Relaxed point defects in ZnBeTe2 (P-4m2)

Each is one defect in a periodic cell, named by the atoms that it adds and removes. Nearby atoms may have rearranged, and its site needn't be the most stable one. Unless it was free, the lattice is the bulk crystal's, which may come from another functional.

One interstitial Be atom (Be25Te48Zn24, charge +2), relaxed in r2SCAN+rVV10:
97
Lattice="0 8.265 11.7972 8.265 -12.3975 0 8.265 12.3975 0" pbc="T T T"
Zn 4.162 -4.153 0.004
Zn 8.27 -4.128 0
Zn 12.389 -4.148 -0.001
Zn 4.16 -0.005 0
Zn 8.269 0.001 0.003
Zn 12.384 -0.002 0
Zn 4.149 4.145 0.007
Zn 8.269 4.134 0.001
Zn 12.39 4.149 0.007
Te 8.27 -10.318 1.583
Te 8.272 -6.207 1.602
Te 4.15 -2.079 1.581
Te 8.27 -2.068 1.593
Te 12.388 -2.076 1.58
Te 4.149 2.069 1.579
Te 8.269 2.068 1.592
Te 12.39 2.072 1.579
Te 4.137 6.198 1.592
Te 8.273 6.207 1.606
Te 12.406 6.197 1.596
Te 8.271 10.319 1.584
Be 6.196 -6.198 2.949
Be 10.346 -6.2 2.948
Be 6.207 2.084 2.947
Be 10.33 2.085 2.949
Be 14.406 2.123 2.948
Be 6.192 6.198 2.944
Be 10.349 6.195 2.948
Be 6.14 10.275 2.947
Be 10.395 10.274 2.95
Be 8.273 12.4 2.937
Be 6.208 -2.082 2.951
Be 10.328 -2.082 2.951
Be 2.131 2.12 2.951
Te 6.208 -4.138 4.3
Te 10.334 -4.14 4.298
Te 2.086 -0.002 4.315
Te 6.208 0.001 4.283
Te 10.332 0.001 4.284
Te 14.455 -0.001 4.314
Te 2.083 4.139 4.314
Te 6.213 4.139 4.297
Te 10.333 4.139 4.303
Te 14.46 4.14 4.313
Te 6.198 8.256 4.308
Te 10.345 8.255 4.311
Zn 8.27 -8.242 5.892
Zn 8.269 -4.131 5.891
Zn 8.268 0.006 5.909
Zn 8.269 4.136 5.897
Zn 12.387 4.15 5.892
Zn 4.159 4.152 5.886
Zn 4.123 8.245 5.884
Zn 8.27 8.246 5.89
Zn 12.415 8.244 5.886
Zn 4.309 -0.004 6.027
Zn 12.229 -0.004 6.026
Zn 8.268 12.398 6.009
Te 8.27 -6.19 7.484
Te 8.269 -2.073 7.478
Te 4.135 2.096 7.494
Te 8.273 2.068 7.483
Te 12.41 2.092 7.498
Te 4.147 6.198 7.491
Te 8.27 6.195 7.485
Te 12.398 6.198 7.494
Te 4.15 10.298 7.498
Te 8.269 10.301 7.498
Te 12.391 10.297 7.499
Te 8.272 14.499 7.498
Be 6.212 -2.071 8.836
Be 10.327 -2.072 8.834
Be 6.214 2.077 8.847
Be 10.329 2.078 8.847
Be 2.072 6.204 8.823
Be 6.212 6.197 8.848
Be 10.328 6.196 8.847
Be 14.47 6.205 8.828
Be 6.209 10.331 8.868
Be 10.329 10.33 8.868
Be 6.204 14.458 8.859
Be 10.34 14.457 8.855
Te 6.17 -0.009 10.189
Te 10.373 -0.009 10.187
Te 2.112 4.145 10.187
Te 6.209 4.131 10.203
Te 10.336 4.132 10.206
Te 14.446 4.147 10.19
Te 2.108 8.264 10.192
Te 6.211 8.261 10.202
Te 10.332 8.26 10.203
Te 14.443 8.265 10.197
Te 6.207 12.4 10.208
Te 10.334 12.4 10.207
Zn 8.278 -4.132 11.69
Zn 8.27 0.168 11.658
Zn 8.281 16.364 11.662

Te in place of one Be atom (Be23Te49Zn24, charge +2), relaxed in r2SCAN+rVV10:
96
Lattice="0 8.265 11.7972 8.265 -12.3975 0 8.265 12.3975 0" pbc="T T T"
Zn 12.396 -4.111 -0.001
Zn 8.287 -0.014 0.013
Zn 12.387 -0.01 0.008
Zn 12.394 4.148 0.004
Zn 8.272 4.15 0.002
Te 7.907 -10.339 1.332
Te 4.497 2.07 1.335
Te 8.261 -6.176 1.606
Te 4.137 -2.1 1.607
Te 8.27 -2.065 1.604
Te 12.398 -2.062 1.603
Te 8.32 2.072 1.582
Te 12.351 2.069 1.582
Te 4.139 6.225 1.602
Te 8.267 6.2 1.594
Te 12.399 6.198 1.595
Te 8.266 10.301 1.613
Be 10.33 -6.03 2.904
Be 10.331 6.151 2.942
Be 10.332 10.163 2.917
Be 6.186 -6.186 2.952
Be 6.212 -2.08 2.955
Be 10.332 -2.011 2.951
Te 2.068 2.075 2.967
Be 6.331 2.068 3.01
Be 10.333 2.072 2.992
Be 14.338 2.063 3.005
Be 6.21 6.214 2.952
Be 6.185 10.32 2.959
Te 6.206 -4.133 4.311
Te 10.328 -4.05 4.323
Te 6.223 -0.008 4.306
Te 10.338 0.019 4.324
Te 14.447 -0.006 4.308
Te 6.223 4.143 4.305
Te 10.339 4.123 4.319
Te 14.455 4.136 4.297
Te 10.33 8.18 4.328
Te 6.192 8.265 4.317
Te 2.067 4.559 4.563
Te 10.34 11.984 4.565
Zn 8.262 -4.114 5.908
Zn 8.279 0.008 5.922
Zn 12.393 0.009 5.921
Zn 8.283 4.129 5.916
Zn 12.397 4.136 5.911
Zn 8.252 8.248 5.907
Zn 12.414 8.244 5.902
Zn 4.133 8.286 5.91
Zn 4.262 -0.027 5.993
Zn 4.256 4.172 5.984
Zn 16.416 4.162 5.98
Zn 8.15 12.375 5.987
Te 8.251 -6.159 7.524
Te 8.269 -2.06 7.503
Te 4.131 2.077 7.498
Te 8.268 2.068 7.501
Te 12.403 2.073 7.491
Te 4.158 6.243 7.531
Te 8.276 6.19 7.496
Te 12.397 6.19 7.497
Te 4.135 10.339 7.506
Te 8.251 10.295 7.525
Te 12.414 10.289 7.526
Te 8.269 14.471 7.495
Be 10.332 -2.062 8.84
Be 6.204 2.085 8.847
Be 10.336 2.091 8.844
Be 6.194 14.49 8.843
Be 6.218 -2.074 8.862
Be 2.069 6.181 8.854
Be 6.233 6.188 8.86
Be 10.335 6.196 8.854
Be 14.439 6.19 8.859
Be 6.182 10.322 8.864
Be 10.33 10.328 8.868
Be 10.33 14.464 8.863
Te 6.168 0.013 10.18
Te 10.328 0.009 10.186
Te 2.073 4.126 10.205
Te 6.202 4.132 10.21
Te 10.331 4.138 10.213
Te 14.462 4.136 10.212
Te 6.233 8.25 10.2
Te 2.073 8.261 10.19
Te 10.333 8.26 10.208
Te 14.438 8.256 10.201
Te 6.232 12.416 10.174
Te 10.336 12.399 10.205
Zn 8.244 0.135 11.715
Zn 4.147 8.121 11.72
Zn 4.15 12.537 11.706
Zn 8.263 20.513 11.723
Zn 4.138 4.114 11.787
Zn 8.268 4.152 11.795
Zn 8.268 16.517 11.785

Te in place of one Zn atom (Be24Te49Zn23, charge +2), relaxed in r2SCAN+rVV10:
96
Lattice="0 8.265 11.7972 8.265 -12.3975 0 8.265 12.3975 0" pbc="T T T"
Zn 8.262 0.012 0.024
Zn 4.143 4.148 0.001
Zn 4.225 0.002 0.061
Zn 12.299 -0.001 0.068
Te 8.268 -6.166 1.599
Te 4.131 -2.081 1.599
Te 8.265 -2.054 1.595
Te 12.39 -2.086 1.599
Te 4.13 2.081 1.597
Te 8.263 2.07 1.592
Te 12.392 2.082 1.598
Te 4.135 6.204 1.592
Te 8.268 6.167 1.602
Te 12.396 6.201 1.588
Te 8.263 -10.067 1.793
Te 8.262 10.079 1.773
Be 6.188 -6.19 2.942
Be 10.339 -6.186 2.947
Be 10.339 6.185 2.949
Be 6.207 -2.059 2.955
Be 10.315 -2.06 2.96
Be 2.148 2.078 3.031
Be 6.208 2.064 2.953
Be 10.315 2.066 2.954
Be 14.376 2.08 3.025
Be 6.191 6.188 2.95
Be 6.113 10.324 3.023
Be 10.408 10.324 3.027
Te 6.195 -4.131 4.297
Te 10.337 -4.129 4.303
Te 2.075 0.002 4.323
Te 6.197 0.003 4.303
Te 10.333 0.006 4.304
Te 14.462 0.003 4.317
Te 6.207 4.125 4.299
Te 10.325 4.128 4.303
Te 2.092 4.157 4.327
Te 14.444 4.157 4.33
Te 6.192 8.247 4.327
Te 10.338 8.242 4.325
Zn 8.264 -4.132 5.873
Zn 4.153 0.031 5.899
Zn 8.264 0.031 5.887
Zn 12.381 0.032 5.895
Zn 4.17 4.107 5.9
Zn 8.264 4.133 5.903
Zn 12.365 4.108 5.904
Zn 4.111 8.257 5.903
Zn 8.265 8.268 5.919
Zn 12.421 8.26 5.897
Zn 8.266 12.406 5.915
Zn 8.268 16.51 5.892
Te 8.265 -6.203 7.465
Te 8.263 -2.059 7.463
Te 4.135 2.069 7.504
Te 8.266 2.069 7.492
Te 12.396 2.068 7.504
Te 4.15 6.181 7.482
Te 8.266 6.193 7.492
Te 12.383 6.192 7.482
Te 4.154 10.344 7.468
Te 8.267 10.338 7.49
Te 12.377 10.34 7.463
Te 8.265 14.467 7.493
Be 6.191 -1.985 8.769
Be 10.336 -1.973 8.764
Be 6.206 2.078 8.846
Be 10.325 2.082 8.846
Be 2.071 6.109 8.77
Be 14.464 6.108 8.781
Be 6.201 14.449 8.846
Be 10.33 14.452 8.845
Be 6.21 6.193 8.857
Be 10.318 6.195 8.856
Be 6.208 10.342 8.853
Be 10.323 10.341 8.851
Te 2.315 8.272 9.995
Te 14.227 8.253 10.015
Te 6.191 -0.002 10.2
Te 10.344 0.005 10.2
Te 2.085 4.129 10.2
Te 6.205 4.134 10.205
Te 10.328 4.137 10.204
Te 14.455 4.122 10.202
Te 6.224 8.269 10.197
Te 10.307 8.269 10.2
Te 6.198 12.396 10.205
Te 10.333 12.397 10.203
Zn 8.267 0.106 11.739
Zn 8.271 16.418 11.738
Zn 4.152 4.121 11.795
Zn 12.385 4.12 11.789
Zn 8.267 4.162 11.795
Te 0.016 8.276 11.785
Zn 8.266 12.38 11.783
Zn 12.389 12.409 11.793

One Be vacancy (Be23Te48Zn24, charge -2), relaxed in r2SCAN+rVV10:
95
Lattice="0 8.265 11.7972 8.265 -12.3975 0 8.265 12.3975 0" pbc="T T T"
Zn 8.252 -4.156 0.016
Zn 12.404 -4.152 0.016
Zn 4.132 -4.114 0.015
Zn 8.261 0.01 0.001
Zn 12.4 0.007 0.001
Zn 8.262 8.281 0.017
Zn 8.239 -12.317 0.059
Zn 8.227 -8.355 0.052
Zn 4.159 0.082 0.059
Zn 4.162 4.045 0.053
Te 8.262 -6.211 1.601
Te 4.125 -2.063 1.602
Te 8.259 -2.065 1.589
Te 12.396 -2.065 1.591
Te 8.282 2.069 1.589
Te 12.371 2.068 1.588
Te 4.127 6.188 1.599
Te 8.263 6.192 1.592
Te 12.391 6.191 1.586
Te 8.266 10.334 1.602
Te 8.28 -10.334 1.662
Te 4.108 2.064 1.663
Be 6.175 2.066 2.889
Be 10.326 2.06 2.939
Be 14.476 2.066 2.888
Be 6.197 -6.208 2.955
Be 10.326 -6.196 3.017
Be 6.186 -2.059 2.958
Be 10.326 -2.051 2.954
Be 6.187 6.188 2.959
Be 10.327 6.176 2.956
Be 6.203 10.339 2.959
Be 10.327 10.33 3.023
Te 2.065 0.001 4.24
Te 2.063 4.134 4.233
Te 6.199 -4.135 4.315
Te 10.331 -4.09 4.322
Te 6.181 0.004 4.309
Te 10.331 0.007 4.313
Te 14.481 0.005 4.308
Te 6.176 4.125 4.309
Te 10.331 4.113 4.307
Te 14.477 4.127 4.305
Te 10.331 8.217 4.318
Te 6.198 8.263 4.315
Zn 0.088 4.178 5.847
Zn 8.267 -4.131 5.918
Zn 4.042 -0.028 5.854
Zn 8.243 -0.01 5.889
Zn 12.418 -0.009 5.888
Zn 8.244 4.123 5.881
Zn 12.414 4.125 5.883
Zn 4.03 4.172 5.853
Zn 4.131 8.268 5.918
Zn 8.266 8.266 5.91
Zn 12.396 8.266 5.909
Zn 8.354 12.371 5.857
Te 8.267 14.474 7.449
Te 8.258 -6.195 7.512
Te 8.267 -2.063 7.507
Te 4.121 2.072 7.451
Te 8.264 2.06 7.491
Te 12.393 2.062 7.492
Te 4.134 6.202 7.511
Te 8.263 6.183 7.491
Te 12.392 6.186 7.494
Te 4.124 10.336 7.508
Te 8.253 10.325 7.503
Te 12.405 10.325 7.502
Be 6.168 2.061 8.824
Be 10.328 10.327 8.844
Be 6.22 14.46 8.827
Be 10.325 14.468 8.816
Be 6.192 -2.074 8.863
Be 10.327 -2.067 8.892
Be 10.327 2.043 8.869
Be 2.063 6.22 8.876
Be 6.196 6.2 8.856
Be 10.326 6.189 8.854
Be 14.458 6.201 8.857
Be 6.199 10.325 8.863
Te 6.195 0.009 10.19
Te 10.329 -0.002 10.243
Te 2.063 4.125 10.208
Te 6.197 4.124 10.199
Te 10.33 4.126 10.213
Te 14.464 4.125 10.2
Te 2.068 8.268 10.247
Te 6.2 8.253 10.209
Te 10.332 8.259 10.205
Te 14.461 8.254 10.209
Te 6.198 12.407 10.193
Te 10.328 12.403 10.195
Zn 8.259 12.392 11.788
Zn 12.399 12.39 11.784

One Zn vacancy (Be24Te48Zn23, charge -2), relaxed in r2SCAN+rVV10:
95
Lattice="0 8.265 11.7972 8.265 -12.3975 0 8.265 12.3975 0" pbc="T T T"
Zn 4.117 -4.114 0.006
Zn 8.265 -4.145 0.007
Zn 12.41 -4.115 0.007
Zn 4.104 4.114 0.006
Zn 12.421 4.116 0.004
Zn 8.263 4.151 0.009
Zn 8.258 -8.377 0.087
Zn 8.258 8.384 0.079
Te 8.266 -10.495 1.523
Te 8.263 10.497 1.519
Te 8.265 -6.217 1.59
Te 8.264 -2.068 1.592
Te 4.101 -2.046 1.585
Te 12.425 -2.047 1.585
Te 4.1 2.047 1.586
Te 12.428 2.047 1.584
Te 8.265 2.066 1.587
Te 4.13 6.198 1.591
Te 8.263 6.224 1.587
Te 12.398 6.2 1.59
Be 6.169 -2.062 2.93
Be 10.355 -2.062 2.932
Be 1.974 2.079 2.915
Be 6.172 2.057 2.927
Be 10.355 2.057 2.927
Be 14.553 2.077 2.913
Be 6.201 6.198 2.95
Be 10.323 6.198 2.948
Be 6.287 10.321 2.909
Be 10.236 10.32 2.91
Be 6.201 -6.198 2.956
Be 10.325 -6.197 2.956
Te 6.194 -4.124 4.303
Te 10.337 -4.123 4.303
Te 2.056 -0.002 4.294
Te 6.186 -0.001 4.305
Te 10.344 0 4.305
Te 14.475 -0.002 4.294
Te 2.068 4.136 4.308
Te 6.193 4.122 4.298
Te 10.336 4.123 4.297
Te 14.462 4.134 4.307
Te 6.201 8.26 4.299
Te 10.329 8.26 4.299
Zn 8.265 -8.242 5.905
Zn 8.266 -4.129 5.91
Zn 4.104 -0.011 5.9
Zn 8.266 -0.015 5.894
Zn 12.427 -0.01 5.9
Zn 4.129 4.146 5.909
Zn 8.265 4.129 5.894
Zn 12.401 4.144 5.909
Zn 4.144 8.264 5.904
Zn 8.265 8.26 5.891
Zn 12.387 8.263 5.902
Zn 8.266 12.401 5.895
Te 8.264 -6.191 7.504
Te 8.264 -2.067 7.499
Te 4.129 2.066 7.499
Te 8.264 2.059 7.495
Te 12.396 2.065 7.501
Te 4.131 6.204 7.505
Te 8.265 6.194 7.492
Te 12.398 6.203 7.503
Te 4.129 10.328 7.5
Te 8.265 10.327 7.491
Te 12.397 10.326 7.498
Te 8.263 14.47 7.499
Be 6.191 -2.156 8.893
Be 10.333 -2.152 8.894
Be 6.194 2.04 8.868
Be 10.329 2.039 8.87
Be 6.195 6.202 8.854
Be 10.332 6.203 8.854
Be 2.068 6.286 8.898
Be 14.458 6.287 8.897
Be 6.195 10.326 8.851
Be 10.33 10.324 8.852
Be 6.198 14.486 8.873
Be 10.325 14.488 8.873
Te 6.221 -0.028 10.214
Te 10.304 -0.027 10.217
Te 6.194 4.125 10.207
Te 10.334 4.126 10.207
Te 2.045 4.157 10.218
Te 14.477 4.158 10.216
Te 6.177 8.264 10.211
Te 10.353 8.263 10.213
Te 6.188 12.399 10.212
Te 10.336 12.399 10.212
Te 1.895 8.268 10.282
Te 14.636 8.265 10.281
Zn 4.019 8.268 11.718
Zn 12.513 8.266 11.719
Zn 8.264 8.259 11.777
